Relaxed structures from a DFT study of an adlayer of atomic Al on Al-terminated Al3Ta(110)

They can include metastable forms and reference structures, such as a clean host or a free molecule. Learned potentials proposed many of the starting structures, and made any amorphous part.

A slab (Al81Ta18), relaxed in rev-vdW-DF2 with the first 48 atoms held:
99
Lattice="10.8783 0 0 -2.7196 12.8247 0 0 0 25" pbc="T T F"
Al 1.36 2.138 6
Al 4.079 2.138 6
Al 6.799 2.138 6
Al 9.518 2.138 6
Al -1.36 6.412 6
Al 1.36 6.412 6
Al 4.079 6.412 6
Al 6.799 6.412 6
Al -1.36 10.687 6
Al 1.36 10.687 6
Al 4.079 10.687 6
Al 6.799 10.687 6
Al 0 0 7.36
Ta 2.72 0 7.36
Al 5.439 0 7.36
Ta 8.159 0 7.36
Ta 0 4.275 7.36
Al 2.72 4.275 7.36
Ta 5.439 4.275 7.36
Al 8.159 4.275 7.36
Al 0 8.55 7.36
Ta 2.72 8.55 7.36
Al 5.439 8.55 7.36
Ta 8.159 8.55 7.36
Al 1.36 2.138 8.72
Al 4.079 2.138 8.72
Al 6.799 2.138 8.72
Al 9.518 2.138 8.72
Al -1.36 6.412 8.72
Al 1.36 6.412 8.72
Al 4.079 6.412 8.72
Al 6.799 6.412 8.72
Al -1.36 10.687 8.72
Al 1.36 10.687 8.72
Al 4.079 10.687 8.72
Al 6.799 10.687 8.72
Ta 0 0 10.079
Al 2.72 0 10.079
Ta 5.439 0 10.079
Al 8.159 0 10.079
Al 0 4.275 10.079
Ta 2.72 4.275 10.079
Al 5.439 4.275 10.079
Ta 8.159 4.275 10.079
Ta 0 8.55 10.079
Al 2.72 8.55 10.079
Ta 5.439 8.55 10.079
Al 8.159 8.55 10.079
Al 1.36 2.134 11.44
Al 4.075 2.132 11.446
Al 6.803 2.137 11.445
Al 9.519 2.139 11.437
Al 1.361 6.414 11.43
Al 4.085 6.412 11.433
Al 6.794 6.412 11.434
Al 9.515 6.414 11.429
Al -1.356 10.686 11.448
Al 1.357 10.688 11.451
Al 4.091 10.687 11.453
Al 6.792 10.684 11.451
Ta 2.715 0.006 12.735
Ta 8.167 0.027 12.721
Ta -0.001 4.275 12.734
Ta 5.435 4.255 12.724
Ta 2.743 8.544 12.782
Ta 8.139 8.542 12.784
Al 2.719 4.281 12.899
Al 8.156 4.282 12.9
Al 0.001 8.519 12.893
Al 2.725 12.809 12.877
Al 8.157 12.808 12.872
Al 5.44 8.505 12.992
Al 1.365 2.123 14.181
Al 4.072 2.11 14.196
Al 6.809 2.113 14.199
Al 9.509 2.127 14.171
Al 6.793 6.348 14.173
Al -1.343 6.383 14.177
Al 1.343 6.385 14.177
Al 4.08 6.35 14.172
Al -1.345 10.674 14.181
Al 1.352 10.669 14.2
Al 4.093 10.697 14.195
Al 6.797 10.701 14.188
Al -0.009 4.284 15.542
Al 5.436 4.282 15.528
Al 2.802 8.304 15.56
Al 8.088 8.292 15.563
Al 0.01 12.728 15.665
Al 5.442 12.73 15.679
Al 2.727 12.772 15.717
Al 8.162 12.777 15.711
Al 8.155 4.136 15.845
Al 2.71 4.156 15.834
Al 0.006 8.5 15.767
Al 1.354 6.337 17.025
Al 4.09 6.283 16.989
Al 6.787 6.276 16.988
Al 9.52 6.329 17.024

A slab (Al84Ta18), relaxed in rev-vdW-DF2 with the first 48 atoms held:
102
Lattice="10.8783 0 0 -2.7196 12.8247 0 0 0 25" pbc="T T F"
Al 1.36 2.138 6
Al 4.079 2.138 6
Al 6.799 2.138 6
Al 9.518 2.138 6
Al -1.36 6.412 6
Al 1.36 6.412 6
Al 4.079 6.412 6
Al 6.799 6.412 6
Al -1.36 10.687 6
Al 1.36 10.687 6
Al 4.079 10.687 6
Al 6.799 10.687 6
Al 0 0 7.36
Ta 2.72 0 7.36
Al 5.439 0 7.36
Ta 8.159 0 7.36
Ta 0 4.275 7.36
Al 2.72 4.275 7.36
Ta 5.439 4.275 7.36
Al 8.159 4.275 7.36
Al 0 8.55 7.36
Ta 2.72 8.55 7.36
Al 5.439 8.55 7.36
Ta 8.159 8.55 7.36
Al 1.36 2.138 8.72
Al 4.079 2.138 8.72
Al 6.799 2.138 8.72
Al 9.518 2.138 8.72
Al -1.36 6.412 8.72
Al 1.36 6.412 8.72
Al 4.079 6.412 8.72
Al 6.799 6.412 8.72
Al -1.36 10.687 8.72
Al 1.36 10.687 8.72
Al 4.079 10.687 8.72
Al 6.799 10.687 8.72
Ta 0 0 10.079
Al 2.72 0 10.079
Ta 5.439 0 10.079
Al 8.159 0 10.079
Al 0 4.275 10.079
Ta 2.72 4.275 10.079
Al 5.439 4.275 10.079
Ta 8.159 4.275 10.079
Ta 0 8.55 10.079
Al 2.72 8.55 10.079
Ta 5.439 8.55 10.079
Al 8.159 8.55 10.079
Al 1.363 2.131 11.443
Al 4.078 2.134 11.445
Al 6.798 2.136 11.446
Al 9.513 2.131 11.445
Al 1.361 6.41 11.432
Al 4.076 6.414 11.428
Al 6.803 6.415 11.431
Al 9.517 6.409 11.433
Al 1.354 10.684 11.447
Al -1.359 10.686 11.457
Al 4.082 10.684 11.451
Al 6.799 10.685 11.459
Ta -0.002 4.25 12.746
Ta 5.439 4.28 12.728
Ta 0.002 12.814 12.745
Ta 2.719 8.547 12.75
Ta 8.162 8.555 12.756
Ta 5.433 12.806 12.751
Al 0 0 12.876
Al 5.437 0.001 12.857
Al 0.001 8.491 12.924
Al 5.44 8.498 12.918
Al 2.717 4.269 12.96
Al 8.159 4.267 12.96
Al 1.379 2.126 14.195
Al 4.078 2.148 14.182
Al 9.494 2.122 14.193
Al 6.796 2.151 14.188
Al 1.354 6.348 14.158
Al 9.521 6.349 14.161
Al 4.074 6.38 14.16
Al 6.807 6.381 14.158
Al -1.349 10.646 14.202
Al 1.356 10.643 14.178
Al 4.078 10.649 14.19
Al 6.796 10.646 14.22
Al 5.439 4.31 15.526
Al 2.759 0.016 15.611
Al 8.119 0.007 15.611
Al -0.008 4.138 15.575
Al 2.704 8.355 15.603
Al 8.165 8.373 15.603
Al 8.166 12.617 15.72
Al 2.719 12.739 15.678
Al -0.008 8.45 15.868
Al 5.432 8.594 15.876
Al 2.815 3.717 16.282
Al 8.055 3.714 16.288
Al 1.387 6.13 16.971
Al 9.48 6.131 16.969
Al 4.07 6.289 16.995
Al 6.8 6.293 16.988
Al 1.303 1.781 17.127
Al 9.574 1.776 17.119

A slab (Al84Ta18), relaxed in rev-vdW-DF2 with the first 48 atoms held:
102
Lattice="10.8783 0 0 -2.7196 12.8247 0 0 0 25" pbc="T T F"
Al 1.36 2.138 6
Al 4.079 2.138 6
Al 6.799 2.138 6
Al 9.518 2.138 6
Al -1.36 6.412 6
Al 1.36 6.412 6
Al 4.079 6.412 6
Al 6.799 6.412 6
Al -1.36 10.687 6
Al 1.36 10.687 6
Al 4.079 10.687 6
Al 6.799 10.687 6
Al 0 0 7.36
Ta 2.72 0 7.36
Al 5.439 0 7.36
Ta 8.159 0 7.36
Ta 0 4.275 7.36
Al 2.72 4.275 7.36
Ta 5.439 4.275 7.36
Al 8.159 4.275 7.36
Al 0 8.55 7.36
Ta 2.72 8.55 7.36
Al 5.439 8.55 7.36
Ta 8.159 8.55 7.36
Al 1.36 2.138 8.72
Al 4.079 2.138 8.72
Al 6.799 2.138 8.72
Al 9.518 2.138 8.72
Al -1.36 6.412 8.72
Al 1.36 6.412 8.72
Al 4.079 6.412 8.72
Al 6.799 6.412 8.72
Al -1.36 10.687 8.72
Al 1.36 10.687 8.72
Al 4.079 10.687 8.72
Al 6.799 10.687 8.72
Ta 0 0 10.079
Al 2.72 0 10.079
Ta 5.439 0 10.079
Al 8.159 0 10.079
Al 0 4.275 10.079
Ta 2.72 4.275 10.079
Al 5.439 4.275 10.079
Ta 8.159 4.275 10.079
Ta 0 8.55 10.079
Al 2.72 8.55 10.079
Ta 5.439 8.55 10.079
Al 8.159 8.55 10.079
Al 1.355 2.128 11.414
Al 4.082 2.134 11.442
Al 6.804 2.136 11.449
Al 1.362 6.41 11.439
Al 4.081 6.416 11.426
Al 6.805 6.413 11.432
Al 9.516 6.41 11.432
Al 4.083 10.686 11.447
Al 9.514 2.131 11.462
Al -1.357 10.691 11.46
Al 1.36 10.684 11.45
Al 6.8 10.688 11.456
Ta 5.455 4.281 12.725
Ta 2.719 8.545 12.739
Ta 2.723 0 12.753
Ta -0.009 4.258 12.754
Ta 8.162 8.56 12.751
Ta 5.438 12.807 12.772
Al 5.451 0.006 12.862
Al 2.724 4.294 12.912
Al 0.001 8.507 12.915
Al 5.438 8.495 12.906
Al -2.715 12.815 12.883
Al 8.166 4.281 12.981
Al 1.365 2.157 14.088
Al 4.058 2.175 14.161
Al 6.772 2.169 14.191
Al 1.35 6.361 14.185
Al 4.073 6.387 14.166
Al 6.8 6.404 14.164
Al 9.516 6.412 14.158
Al 1.318 10.633 14.193
Al 4.04 10.631 14.175
Al 6.756 10.612 14.204
Al -1.381 10.677 14.215
Al 9.492 2.098 14.268
Al 5.473 4.358 15.536
Al 2.486 0.069 15.618
Al -0.195 4.253 15.566
Al 2.675 8.391 15.573
Al 8.132 8.427 15.601
Al 5.123 12.797 15.601
Al 2.428 12.784 15.678
Al 2.686 4.153 15.813
Al -0.058 8.548 15.835
Al 5.403 8.604 15.842
Al 7.859 12.534 15.763
Al 7.995 3.772 16.389
Al 0.918 1.935 16.792
Al 9.431 6.245 16.96
Al 1.302 6.312 16.994
Al 4.04 6.355 16.995
Al 6.758 6.38 16.985
Al 9.265 1.685 17.219

A slab (Al84Ta18), relaxed in rev-vdW-DF2 with the first 48 atoms held:
102
Lattice="10.8783 0 0 -2.7196 12.8247 0 0 0 25" pbc="T T F"
Al 1.36 2.138 6
Al 4.079 2.138 6
Al 6.799 2.138 6
Al 9.518 2.138 6
Al -1.36 6.412 6
Al 1.36 6.412 6
Al 4.079 6.412 6
Al 6.799 6.412 6
Al -1.36 10.687 6
Al 1.36 10.687 6
Al 4.079 10.687 6
Al 6.799 10.687 6
Al 0 0 7.36
Ta 2.72 0 7.36
Al 5.439 0 7.36
Ta 8.159 0 7.36
Ta 0 4.275 7.36
Al 2.72 4.275 7.36
Ta 5.439 4.275 7.36
Al 8.159 4.275 7.36
Al 0 8.55 7.36
Ta 2.72 8.55 7.36
Al 5.439 8.55 7.36
Ta 8.159 8.55 7.36
Al 1.36 2.138 8.72
Al 4.079 2.138 8.72
Al 6.799 2.138 8.72
Al 9.518 2.138 8.72
Al -1.36 6.412 8.72
Al 1.36 6.412 8.72
Al 4.079 6.412 8.72
Al 6.799 6.412 8.72
Al -1.36 10.687 8.72
Al 1.36 10.687 8.72
Al 4.079 10.687 8.72
Al 6.799 10.687 8.72
Ta 0 0 10.079
Al 2.72 0 10.079
Ta 5.439 0 10.079
Al 8.159 0 10.079
Al 0 4.275 10.079
Ta 2.72 4.275 10.079
Al 5.439 4.275 10.079
Ta 8.159 4.275 10.079
Ta 0 8.55 10.079
Al 2.72 8.55 10.079
Ta 5.439 8.55 10.079
Al 8.159 8.55 10.079
Al 1.359 2.135 11.444
Al 4.082 2.128 11.441
Al 6.797 2.125 11.444
Al -1.357 6.41 11.421
Al 1.359 6.413 11.422
Al 4.077 6.414 11.421
Al 6.799 6.412 11.425
Al -1.362 10.697 11.443
Al 1.36 10.69 11.444
Al 6.801 10.7 11.442
Al 9.518 2.133 11.451
Al 4.08 10.691 11.451
Ta 0.005 4.28 12.722
Ta 5.437 4.285 12.739
Ta 2.713 8.545 12.721
Ta 8.161 8.54 12.74
Ta 2.72 0 12.839
Ta 8.159 0 12.841
Al 0.002 0.024 12.944
Al 2.723 4.325 12.877
Al 8.158 4.324 12.884
Al -0.004 8.501 12.877
Al 5.439 8.499 12.883
Al 2.718 12.802 12.944
Al 6.829 2.25 14.149
Al 4.059 2.259 14.143
Al -1.338 10.572 14.149
Al 6.769 10.571 14.142
Al 1.371 2.274 14.161
Al 9.517 2.282 14.176
Al -1.351 6.398 14.163
Al 1.36 6.412 14.165
Al 4.072 6.426 14.162
Al 6.799 6.412 14.17
Al 4.084 10.54 14.177
Al 1.352 10.555 14.159
Al 1.404 0.014 15.642
Al 3.996 0.004 15.632
Al 9.438 0.014 15.64
Al 0.017 4.392 15.577
Al 5.436 4.467 15.586
Al 2.708 8.432 15.577
Al 8.169 8.357 15.587
Al 4.121 12.793 15.65
Al 2.701 4.288 15.775
Al 8.2 4.301 15.768
Al 0.024 8.535 15.773
Al 5.404 8.524 15.768
Al 5.44 2.021 16.58
Al 8.137 10.803 16.579
Al -1.344 6.421 16.992
Al 1.362 6.412 16.987
Al 4.068 6.405 16.991
Al 6.802 6.412 16.991

A slab (Al84Ta18), relaxed in rev-vdW-DF2 with the first 48 atoms held:
102
Lattice="10.8783 0 0 -2.7196 12.8247 0 0 0 25" pbc="T T F"
Al 1.36 2.138 6
Al 4.079 2.138 6
Al 6.799 2.138 6
Al 9.518 2.138 6
Al -1.36 6.412 6
Al 1.36 6.412 6
Al 4.079 6.412 6
Al 6.799 6.412 6
Al -1.36 10.687 6
Al 1.36 10.687 6
Al 4.079 10.687 6
Al 6.799 10.687 6
Al 0 0 7.36
Ta 2.72 0 7.36
Al 5.439 0 7.36
Ta 8.159 0 7.36
Ta 0 4.275 7.36
Al 2.72 4.275 7.36
Ta 5.439 4.275 7.36
Al 8.159 4.275 7.36
Al 0 8.55 7.36
Ta 2.72 8.55 7.36
Al 5.439 8.55 7.36
Ta 8.159 8.55 7.36
Al 1.36 2.138 8.72
Al 4.079 2.138 8.72
Al 6.799 2.138 8.72
Al 9.518 2.138 8.72
Al -1.36 6.412 8.72
Al 1.36 6.412 8.72
Al 4.079 6.412 8.72
Al 6.799 6.412 8.72
Al -1.36 10.687 8.72
Al 1.36 10.687 8.72
Al 4.079 10.687 8.72
Al 6.799 10.687 8.72
Ta 0 0 10.079
Al 2.72 0 10.079
Ta 5.439 0 10.079
Al 8.159 0 10.079
Al 0 4.275 10.079
Ta 2.72 4.275 10.079
Al 5.439 4.275 10.079
Ta 8.159 4.275 10.079
Ta 0 8.55 10.079
Al 2.72 8.55 10.079
Ta 5.439 8.55 10.079
Al 8.159 8.55 10.079
Al 1.363 2.133 11.408
Al 4.076 2.13 11.417
Al 6.802 2.128 11.435
Al 9.521 2.137 11.441
Al -1.361 6.416 11.428
Al 1.361 6.414 11.432
Al 4.076 6.413 11.413
Al 6.791 6.415 11.434
Al 4.082 10.691 11.417
Al 6.8 10.687 11.417
Al -1.359 10.688 11.452
Al 1.36 10.693 11.461
Ta 5.437 4.271 12.73
Ta 2.714 8.539 12.719
Ta 8.172 0.02 12.796
Ta 0.012 4.297 12.767
Ta 8.137 8.527 12.79
Al 5.452 0 12.936
Al 8.159 4.319 12.865
Al 2.73 4.356 12.917
Al 0.008 8.512 12.878
Al 5.41 8.476 12.939
Ta -0.003 12.801 12.878
Al 8.156 12.808 12.944
Al 1.377 2.27 14.039
Al 4.086 2.244 14.067
Al 6.83 2.274 14.134
Al 4.075 6.404 14.135
Al 4.054 10.595 14.088
Al 6.736 10.563 14.071
Al 9.528 2.186 14.152
Al 1.383 6.444 14.196
Al 6.759 6.358 14.201
Al 9.514 6.398 14.185
Al -1.38 10.611 14.18
Al 1.332 10.597 14.213
Al 7.003 0.062 15.54
Al 1.388 0.195 15.649
Al 5.377 4.284 15.575
Al 2.743 8.501 15.559
Al 8.385 4.103 15.746
Al 0.305 4.409 15.656
Al 7.884 8.349 15.664
Al -0.255 8.63 15.733
Al 6.912 12.638 15.705
Al 4.083 0.216 15.787
Al 2.708 2.623 16.326
Al 3.024 5.36 16.503
Al 5.18 7.522 16.466
Al 5.379 10.267 16.451
Al 2.746 10.947 16.708
Al 9.499 6.343 16.968
Al 6.947 5.865 17.226
Al 1.151 6.895 17.218

A slab (Al87Ta18), relaxed in rev-vdW-DF2 with the first 48 atoms held:
105
Lattice="10.8783 0 0 -2.7196 12.8247 0 0 0 25" pbc="T T F"
Al 1.36 2.138 6
Al 4.079 2.138 6
Al 6.799 2.138 6
Al 9.518 2.138 6
Al -1.36 6.412 6
Al 1.36 6.412 6
Al 4.079 6.412 6
Al 6.799 6.412 6
Al -1.36 10.687 6
Al 1.36 10.687 6
Al 4.079 10.687 6
Al 6.799 10.687 6
Al 0 0 7.36
Ta 2.72 0 7.36
Al 5.439 0 7.36
Ta 8.159 0 7.36
Ta 0 4.275 7.36
Al 2.72 4.275 7.36
Ta 5.439 4.275 7.36
Al 8.159 4.275 7.36
Al 0 8.55 7.36
Ta 2.72 8.55 7.36
Al 5.439 8.55 7.36
Ta 8.159 8.55 7.36
Al 1.36 2.138 8.72
Al 4.079 2.138 8.72
Al 6.799 2.138 8.72
Al 9.518 2.138 8.72
Al -1.36 6.412 8.72
Al 1.36 6.412 8.72
Al 4.079 6.412 8.72
Al 6.799 6.412 8.72
Al -1.36 10.687 8.72
Al 1.36 10.687 8.72
Al 4.079 10.687 8.72
Al 6.799 10.687 8.72
Ta 0 0 10.079
Al 2.72 0 10.079
Ta 5.439 0 10.079
Al 8.159 0 10.079
Al 0 4.275 10.079
Ta 2.72 4.275 10.079
Al 5.439 4.275 10.079
Ta 8.159 4.275 10.079
Ta 0 8.55 10.079
Al 2.72 8.55 10.079
Ta 5.439 8.55 10.079
Al 8.159 8.55 10.079
Al 1.36 2.136 11.429
Al 4.078 2.132 11.434
Al 6.799 2.139 11.432
Al 9.515 2.138 11.438
Al 1.359 6.414 11.435
Al 4.075 6.411 11.437
Al 6.798 6.413 11.441
Al 9.515 6.415 11.439
Al 6.8 10.684 11.414
Al -1.351 10.688 11.455
Al 1.365 10.684 11.451
Al 4.085 10.685 11.477
Ta 8.166 0.006 12.749
Ta -0.011 4.276 12.736
Ta 5.428 4.268 12.733
Ta 0.008 12.817 12.732
Ta 2.727 8.554 12.774
Ta 8.158 8.56 12.757
Al 0.009 0.021 12.902
Al 5.451 0.009 12.902
Al 2.708 4.254 12.923
Al 0.006 8.53 12.912
Al 5.448 8.513 12.919
Al 8.149 4.284 12.95
Al 6.821 10.691 14.067
Al 1.332 2.144 14.157
Al 4.058 2.136 14.165
Al 9.504 2.141 14.172
Al 6.772 2.173 14.16
Al 1.317 6.346 14.156
Al 4.043 6.337 14.162
Al 6.762 6.403 14.177
Al 9.478 6.413 14.187
Al -1.356 10.694 14.205
Al 1.363 10.693 14.196
Al 4.107 10.673 14.29
Al 2.602 0.074 15.545
Al 8.035 0.128 15.569
Al 5.393 4.222 15.566
Al -0.066 4.251 15.568
Al 2.481 8.359 15.573
Al 7.91 8.58 15.627
Al 2.646 4.19 15.845
Al 5.14 8.284 15.785
Al -0.235 8.607 15.803
Al 8.052 12.723 15.801
Al 2.592 12.791 15.765
Al 8.105 4.254 15.871
Al 6.039 10.597 16.675
Al 1.272 2.085 16.987
Al 4.016 2.086 17.001
Al 6.715 2.091 16.988
Al 9.467 2.122 16.985
Al 3.925 6.252 17.046
Al 6.68 6.323 17.008
Al 1.202 6.364 16.983
Al 9.394 6.446 16.991

A slab (Al87Ta18), relaxed in rev-vdW-DF2 with the first 48 atoms held:
105
Lattice="10.8783 0 0 -2.7196 12.8247 0 0 0 25" pbc="T T F"
Al 1.36 2.138 6
Al 4.079 2.138 6
Al 6.799 2.138 6
Al 9.518 2.138 6
Al -1.36 6.412 6
Al 1.36 6.412 6
Al 4.079 6.412 6
Al 6.799 6.412 6
Al -1.36 10.687 6
Al 1.36 10.687 6
Al 4.079 10.687 6
Al 6.799 10.687 6
Al 0 0 7.36
Ta 2.72 0 7.36
Al 5.439 0 7.36
Ta 8.159 0 7.36
Ta 0 4.275 7.36
Al 2.72 4.275 7.36
Ta 5.439 4.275 7.36
Al 8.159 4.275 7.36
Al 0 8.55 7.36
Ta 2.72 8.55 7.36
Al 5.439 8.55 7.36
Ta 8.159 8.55 7.36
Al 1.36 2.138 8.72
Al 4.079 2.138 8.72
Al 6.799 2.138 8.72
Al 9.518 2.138 8.72
Al -1.36 6.412 8.72
Al 1.36 6.412 8.72
Al 4.079 6.412 8.72
Al 6.799 6.412 8.72
Al -1.36 10.687 8.72
Al 1.36 10.687 8.72
Al 4.079 10.687 8.72
Al 6.799 10.687 8.72
Ta 0 0 10.079
Al 2.72 0 10.079
Ta 5.439 0 10.079
Al 8.159 0 10.079
Al 0 4.275 10.079
Ta 2.72 4.275 10.079
Al 5.439 4.275 10.079
Ta 8.159 4.275 10.079
Ta 0 8.55 10.079
Al 2.72 8.55 10.079
Ta 5.439 8.55 10.079
Al 8.159 8.55 10.079
Al 1.363 2.139 11.437
Al 4.08 2.135 11.435
Al 6.802 2.134 11.44
Al 9.519 2.136 11.441
Al -1.36 6.41 11.432
Al 1.36 6.418 11.434
Al 4.079 6.413 11.429
Al 6.802 6.412 11.438
Al 6.798 10.691 11.416
Al -1.366 10.689 11.477
Al 1.354 10.69 11.451
Al 4.071 10.686 11.456
Ta 0.011 4.281 12.732
Ta 5.449 4.273 12.737
Ta 8.151 8.543 12.747
Ta 2.711 8.558 12.733
Ta -0.007 12.82 12.772
Ta 5.441 12.815 12.755
Al -0.008 0.034 12.92
Al 5.433 0.018 12.912
Al 2.73 4.294 12.923
Al 8.168 4.265 12.948
Al -0.013 8.54 12.903
Al 5.43 8.529 12.904
Al 6.777 10.682 14.072
Al 6.838 2.135 14.188
Al 9.555 2.144 14.176
Al 1.393 2.208 14.163
Al 4.12 2.201 14.156
Al -1.334 6.375 14.159
Al 1.381 6.411 14.165
Al 4.105 6.405 14.158
Al 6.811 6.406 14.171
Al 1.355 10.682 14.196
Al 4.075 10.681 14.206
Al -1.387 10.699 14.289
Al 2.834 8.473 15.547
Al 2.949 0.186 15.572
Al 0.043 4.322 15.566
Al 5.5 4.296 15.569
Al 8.279 8.413 15.565
Al 5.681 12.794 15.626
Al 0.292 0.252 15.796
Al 2.79 4.354 15.839
Al 0.125 8.578 15.767
Al 5.542 8.651 15.808
Al 2.946 12.768 15.801
Al 8.208 4.284 15.862
Al 7.553 10.764 16.691
Al 6.914 2.1 16.993
Al 4.229 2.183 16.983
Al 9.632 2.218 17.009
Al 1.507 2.294 17.046
Al -1.282 6.448 16.987
Al 6.847 6.419 16.984
Al 1.419 6.457 17.002
Al 4.163 6.46 16.987

A slab (Al87Ta18), relaxed in rev-vdW-DF2 with the first 48 atoms held:
105
Lattice="10.8783 0 0 -2.7196 12.8247 0 0 0 25" pbc="T T F"
Al 1.36 2.138 6
Al 4.079 2.138 6
Al 6.799 2.138 6
Al 9.518 2.138 6
Al -1.36 6.412 6
Al 1.36 6.412 6
Al 4.079 6.412 6
Al 6.799 6.412 6
Al -1.36 10.687 6
Al 1.36 10.687 6
Al 4.079 10.687 6
Al 6.799 10.687 6
Al 0 0 7.36
Ta 2.72 0 7.36
Al 5.439 0 7.36
Ta 8.159 0 7.36
Ta 0 4.275 7.36
Al 2.72 4.275 7.36
Ta 5.439 4.275 7.36
Al 8.159 4.275 7.36
Al 0 8.55 7.36
Ta 2.72 8.55 7.36
Al 5.439 8.55 7.36
Ta 8.159 8.55 7.36
Al 1.36 2.138 8.72
Al 4.079 2.138 8.72
Al 6.799 2.138 8.72
Al 9.518 2.138 8.72
Al -1.36 6.412 8.72
Al 1.36 6.412 8.72
Al 4.079 6.412 8.72
Al 6.799 6.412 8.72
Al -1.36 10.687 8.72
Al 1.36 10.687 8.72
Al 4.079 10.687 8.72
Al 6.799 10.687 8.72
Ta 0 0 10.079
Al 2.72 0 10.079
Ta 5.439 0 10.079
Al 8.159 0 10.079
Al 0 4.275 10.079
Ta 2.72 4.275 10.079
Al 5.439 4.275 10.079
Ta 8.159 4.275 10.079
Ta 0 8.55 10.079
Al 2.72 8.55 10.079
Ta 5.439 8.55 10.079
Al 8.159 8.55 10.079
Al 1.359 2.135 11.436
Al 4.081 2.134 11.431
Al 6.801 2.136 11.434
Al 9.515 2.139 11.432
Al -1.358 6.412 11.441
Al 1.365 6.413 11.44
Al 4.079 6.416 11.435
Al 6.802 6.415 11.44
Al -1.36 10.685 11.424
Al 1.355 10.681 11.471
Al 4.072 10.684 11.46
Al 6.789 10.691 11.451
Ta 2.716 0.001 12.745
Ta 0.005 4.269 12.732
Ta 5.454 4.277 12.738
Ta 5.428 12.821 12.732
Ta 2.712 8.555 12.767
Ta 8.156 8.561 12.755
Al 5.426 0.001 12.903
Al 10.872 0.025 12.907
Al 2.726 4.258 12.93
Al 8.169 4.282 12.938
Al -0.007 8.513 12.919
Al 5.43 8.532 12.909
Al -1.382 10.693 14.094
Al 1.38 2.133 14.172
Al 6.818 2.148 14.159
Al 4.11 2.165 14.158
Al 9.541 2.158 14.159
Al 1.392 6.34 14.165
Al -1.327 6.398 14.183
Al 4.113 6.353 14.155
Al 6.834 6.413 14.185
Al 4.077 10.686 14.22
Al 6.793 10.701 14.194
Al 1.336 10.665 14.275
Al 8.283 0.094 15.543
Al 2.865 0.107 15.556
Al 0.041 4.213 15.561
Al 5.497 4.265 15.572
Al 2.916 8.363 15.578
Al 8.371 8.561 15.617
Al 2.786 4.192 15.828
Al 0.256 8.298 15.784
Al 5.628 8.594 15.793
Al -2.607 12.675 15.818
Al 2.877 12.811 15.766
Al 8.2 4.261 15.858
Al -0.61 10.601 16.721
Al 1.409 2.075 16.983
Al 4.177 2.099 16.986
Al 6.873 2.132 16.998
Al 9.603 2.074 16.978
Al -1.267 6.317 17.007
Al 1.488 6.26 17.028
Al 4.209 6.367 16.987
Al 6.897 6.439 16.994

A slab (Al90Ta18), relaxed in rev-vdW-DF2 with the first 48 atoms held:
108
Lattice="10.8783 0 0 -2.7196 12.8247 0 0 0 25" pbc="T T F"
Al 1.36 2.138 6
Al 4.079 2.138 6
Al 6.799 2.138 6
Al 9.518 2.138 6
Al -1.36 6.412 6
Al 1.36 6.412 6
Al 4.079 6.412 6
Al 6.799 6.412 6
Al -1.36 10.687 6
Al 1.36 10.687 6
Al 4.079 10.687 6
Al 6.799 10.687 6
Al 0 0 7.36
Ta 2.72 0 7.36
Al 5.439 0 7.36
Ta 8.159 0 7.36
Ta 0 4.275 7.36
Al 2.72 4.275 7.36
Ta 5.439 4.275 7.36
Al 8.159 4.275 7.36
Al 0 8.55 7.36
Ta 2.72 8.55 7.36
Al 5.439 8.55 7.36
Ta 8.159 8.55 7.36
Al 1.36 2.138 8.72
Al 4.079 2.138 8.72
Al 6.799 2.138 8.72
Al 9.518 2.138 8.72
Al -1.36 6.412 8.72
Al 1.36 6.412 8.72
Al 4.079 6.412 8.72
Al 6.799 6.412 8.72
Al -1.36 10.687 8.72
Al 1.36 10.687 8.72
Al 4.079 10.687 8.72
Al 6.799 10.687 8.72
Ta 0 0 10.079
Al 2.72 0 10.079
Ta 5.439 0 10.079
Al 8.159 0 10.079
Al 0 4.275 10.079
Ta 2.72 4.275 10.079
Al 5.439 4.275 10.079
Ta 8.159 4.275 10.079
Ta 0 8.55 10.079
Al 2.72 8.55 10.079
Ta 5.439 8.55 10.079
Al 8.159 8.55 10.079
Al 1.36 2.137 11.438
Al 4.079 2.137 11.439
Al 6.799 2.138 11.438
Al 9.518 2.137 11.439
Al -1.36 6.412 11.439
Al 1.36 6.412 11.44
Al 4.08 6.412 11.438
Al 6.799 6.412 11.439
Al -1.36 10.687 11.439
Al 1.36 10.687 11.438
Al 4.079 10.687 11.439
Al 6.799 10.687 11.438
Ta 2.72 0 12.735
Ta 8.159 0 12.735
Ta 0 4.274 12.735
Ta 5.439 4.275 12.735
Ta 2.72 8.55 12.735
Ta 8.159 8.55 12.735
Al 0 0 12.942
Al 5.439 0 12.942
Al 2.72 4.275 12.942
Al 8.159 4.275 12.942
Al 0 8.549 12.942
Al 5.439 8.55 12.941
Al 1.36 2.137 14.166
Al 4.08 2.137 14.169
Al 6.799 2.137 14.166
Al 9.519 2.137 14.169
Al -1.36 6.412 14.167
Al 1.36 6.412 14.17
Al 4.08 6.412 14.166
Al 6.799 6.412 14.169
Al -1.36 10.687 14.169
Al 1.36 10.687 14.166
Al 4.08 10.687 14.169
Al 6.799 10.687 14.166
Al 2.72 -0.001 15.556
Al 8.159 0 15.557
Al 0 4.274 15.556
Al 5.439 4.275 15.556
Al 2.719 8.549 15.556
Al 8.159 8.549 15.556
Al 2.72 4.274 15.87
Al 8.159 4.274 15.87
Al 0.001 8.547 15.868
Al 5.44 8.549 15.868
Al -2.719 12.823 15.868
Al 2.72 12.823 15.869
Al 1.359 2.136 16.987
Al 4.079 2.136 16.989
Al 6.798 2.137 16.987
Al 9.518 2.136 16.989
Al 1.36 6.41 16.991
Al 4.079 6.412 16.988
Al 6.798 6.412 16.989
Al 9.518 6.411 16.989
Al -1.36 10.685 16.989
Al 1.359 10.685 16.987
Al 4.079 10.686 16.989
Al 6.798 10.686 16.988
